Relaxed surfaces of Lu2V2O7 (Fd-3m)

Miller indices refer to the conventional cell with roughly a = 9.9 Å. A slab's termination, or an adsorbate's site, needn't be the most stable one. Unless it was free, the lattice is the bulk crystal's, which may come from another functional.

A (111) slab (16 Lu, 56 O and 16 V atoms, net moment 16 μB), relaxed in r2SCAN with the first 38 atoms held:
88
Lattice="6.9993 0 0 0 12.1231 0 0 0 25.2411" pbc="T T F"
O 0.301 0.174 10.969
O 3.198 0.174 10.969
O 1.75 2.683 10.969
O 3.801 6.235 10.969
O 6.698 6.235 10.969
O 5.249 8.745 10.969
V 0 2.021 11.438
V 3.5 2.021 11.438
Lu 1.75 5.051 11.438
V 5.249 5.051 11.438
V 0 8.082 11.438
V 3.5 8.082 11.438
V 1.75 11.113 11.438
Lu 5.249 11.113 11.438
O 5.249 1.358 11.906
O 3.801 3.867 11.906
O 6.698 3.867 11.906
O 1.75 7.42 11.906
O 0.301 9.929 11.906
O 3.198 9.929 11.906
O 0.301 1.847 13.335
O 3.198 1.847 13.335
O 5.249 5.399 13.335
O 3.801 7.908 13.335
O 6.698 7.908 13.335
O 1.75 11.461 13.335
O 1.75 5.051 13.581
O 5.249 11.113 13.581
V 1.75 1.01 14.295
Lu 5.249 1.01 14.295
Lu 0 4.041 14.295
Lu 3.5 4.041 14.295
Lu 1.75 7.072 14.295
V 5.249 7.072 14.295
Lu 0 10.103 14.295
Lu 3.5 10.103 14.295
O 5.249 3.031 15.01
O 1.75 9.092 15.01
O 5.296 1.411 7.668
O 3.812 3.829 7.684
O 6.645 3.897 7.665
O 1.79 7.441 7.678
O 0.314 9.856 7.667
O 3.147 9.937 7.677
O 1.751 1.009 7.963
O 5.25 7.073 7.96
V 5.259 3.044 8.276
V 1.746 9.08 8.277
Lu 6.96 0.203 8.723
Lu 1.934 2.964 8.724
Lu 6.868 5.963 8.722
Lu 3.481 6.227 8.722
Lu 5.414 9.026 8.723
Lu 3.343 11.988 8.724
O 1.75 5.048 9.304
O 5.25 11.116 9.296
O 6.663 2.239 9.639
O 5.244 4.654 9.646
O 0.352 8.265 9.641
O 3.158 8.291 9.648
O 1.733 10.707 9.645
O 3.858 2.214 9.653
O 0.305 0.187 15.217
O 3.276 0.019 15.33
O 1.801 2.718 15.292
O 3.639 6.159 15.324
O 6.802 6.261 15.324
O 5.152 8.918 15.313
O 5.357 0.779 16.653
O 6.761 10.336 16.711
O 0.182 4.117 16.824
V 0.22 0.022 17.01
V 1.764 2.937 17.103
O 3.268 4.112 17.051
V 3.509 6.141 17.14
V 5.209 9.128 17.137
V 3.571 0.069 17.151
Lu 5.287 2.911 17.17
V 6.856 6.068 17.155
Lu 1.544 9.044 17.246
O 1.648 6.57 17.389
O 3.652 8.095 17.421
O 1.876 11.31 17.513
O 6.57 8.05 17.688
O 4.378 10.602 17.707
O 0.459 1.69 17.796
O 3.25 1.659 17.804
O 5.219 5.668 17.803

A (110) slab (12 Lu, 42 O and 12 V atoms, net moment 12 μB), relaxed in r2SCAN with the first 22 atoms held:
66
Lattice="6.9993 0 0 0 9.8985 0 0 0 24.2903" pbc="T T F"
O 3.801 1.237 11.12
O 6.698 1.237 11.12
O 0.301 8.661 11.12
O 3.198 8.661 11.12
Lu 1.75 2.475 11.421
V 5.249 2.475 11.421
V 1.75 7.424 11.421
Lu 5.249 7.424 11.421
O 3.801 3.712 11.722
O 6.698 3.712 11.722
O 0.301 6.187 11.722
O 3.198 6.187 11.722
Lu 0 0 13.171
Lu 3.5 0 13.171
O 1.75 1.237 13.171
O 5.249 1.663 13.171
O 1.75 4.138 13.171
V 0 4.949 13.171
V 3.5 4.949 13.171
O 5.249 5.761 13.171
O 1.75 8.235 13.171
O 5.249 8.661 13.171
O 2.321 6.993 6.599
O 6.676 3.516 7.545
O 3.616 3.801 7.748
O 6.972 6.311 7.697
V 1.44 7.305 7.911
Lu 1.914 2.383 8.022
V 5.154 2.765 8.009
Lu 5.339 7.783 8.072
O 0.386 8.752 8.065
O 3.87 1.331 8.173
O 6.475 1.261 8.428
O 3.213 8.569 8.394
Lu 6.934 4.959 9.468
O 1.853 6.455 9.473
V 0.001 0.151 9.593
O 1.79 0.876 9.617
O 1.671 3.671 9.639
O 5.12 6.29 9.555
V 3.496 9.848 9.555
O 5.252 3.451 9.698
O 5.298 9.094 9.716
Lu 3.487 4.884 9.803
O 3.803 3.706 14.59
O 6.699 3.706 14.593
O 0.301 6.187 14.596
O 3.197 6.185 14.596
Lu 1.75 2.606 14.866
Lu 5.25 7.292 14.868
V 5.251 2.52 15.084
V 1.751 7.368 15.099
O 3.645 1.293 15.309
O 6.856 1.294 15.31
O 0.149 8.602 15.306
O 3.351 8.6 15.309
Lu 3.505 4.941 16.402
Lu 6.996 4.943 16.402
O 5.248 3.323 16.646
V 0.002 9.896 16.588
V 3.501 9.896 16.588
O 1.751 3.75 16.66
O 5.25 6.146 16.661
O 1.749 6.572 16.655
O 1.751 0.145 17.148
O 5.25 9.743 17.143

A (331) slab (20 Lu, 70 O and 20 V atoms, net moment 20 μB), relaxed in r2SCAN with the first 43 atoms held:
110
Lattice="6.9993 0 0 3.4996 15.2546 0 0 0 26.9853" pbc="T T F"
V 3.5 4.817 11.408
V 6.999 4.817 11.408
V 5.249 12.445 11.408
Lu 8.749 12.445 11.408
O 1.75 4.028 11.594
O 3.801 11.309 11.985
O 6.698 11.309 11.985
O 5.249 1.619 12.162
O 1.75 1.204 12.259
Lu 0 0 12.543
Lu 3.5 0 12.543
O 3.198 6.354 12.534
O 7.301 6.354 12.534
V 1.75 7.627 12.543
Lu 5.249 7.627 12.543
O 3.198 8.901 12.553
O 7.301 8.901 12.553
O 8.749 14.05 12.827
O 5.249 13.636 12.925
O 3.801 3.945 13.102
O 6.698 3.945 13.102
O 8.749 11.227 13.493
Lu 1.75 2.81 13.679
V 5.249 2.81 13.679
V 3.5 10.437 13.679
V 6.999 10.437 13.679
O 5.249 9.648 13.865
O 3.801 1.675 14.256
O 6.698 1.675 14.256
O 1.75 7.239 14.433
O 5.249 6.824 14.53
Lu 3.5 5.62 14.814
Lu 6.999 5.62 14.814
O 3.801 11.974 14.805
O 6.698 11.974 14.805
V 5.249 13.247 14.814
Lu 8.749 13.247 14.814
O 3.801 14.521 14.824
O 6.698 14.521 14.824
O 1.75 4.416 15.098
O 5.249 4.001 15.196
O 3.198 9.565 15.373
O 7.301 9.565 15.373
O 1.75 5.767 7.708
O 5.249 5.293 7.772
O 5.249 2.484 8.342
O 1.75 2.968 8.289
Lu 3.44 4.276 8.265
Lu 7.059 4.276 8.265
O 3.177 8.063 8.583
O 7.322 8.063 8.583
O 5.249 14.512 8.659
O 8.749 14.166 8.781
V 1.75 7.126 8.886
V 3.506 14.498 9.235
V 6.992 14.498 9.235
Lu 5.249 6.795 9.268
O 3.197 5.791 9.801
O 7.301 5.791 9.801
V 5.249 2.081 9.989
O 8.749 10.878 9.989
O 5.249 11.381 9.977
O 3.649 0.831 10.106
O 6.85 0.831 10.106
Lu 1.75 2.183 10.257
O 3.808 3.337 10.279
O 6.691 3.337 10.279
Lu 3.439 9.686 10.408
Lu 7.06 9.686 10.408
O 5.249 8.496 10.579
O 8.749 8.031 10.679
O 3.64 13.616 10.831
O 6.859 13.616 10.831
O 5.249 5.634 11.255
O 1.75 1.664 15.772
V 8.749 8.518 15.83
Lu 5.249 8.508 15.886
V 3.434 0.773 16.002
V 7.065 0.773 16.002
O 5.249 0.02 16.137
O 3.176 7.309 16.46
O 7.323 7.309 16.46
O 5.249 12.689 16.761
V 5.249 3.48 16.937
O 8.749 12.511 16.886
O 3.794 2.446 17.116
O 6.705 2.446 17.116
Lu 1.75 3.602 17.097
O 3.896 4.9 17.214
O 6.603 4.9 17.214
Lu 3.491 11.266 17.384
Lu 7.008 11.266 17.384
O 8.749 9.711 17.459
O 5.249 9.973 17.501
O 3.892 15.161 17.541
O 6.607 15.161 17.541
O 5.249 7.222 17.885
V 3.39 6.469 18.043
V 7.109 6.469 18.043
Lu 8.749 14.253 18.015
V 5.249 13.777 18.206
O 1.75 5.546 18.275
O 3.723 13.043 18.812
O 6.776 13.043 18.812
V 8.749 9.233 19.238
Lu 5.249 8.809 19.266
O 3.205 7.63 19.393
O 7.294 7.63 19.393
O 3.257 10.146 19.46
O 7.242 10.146 19.46
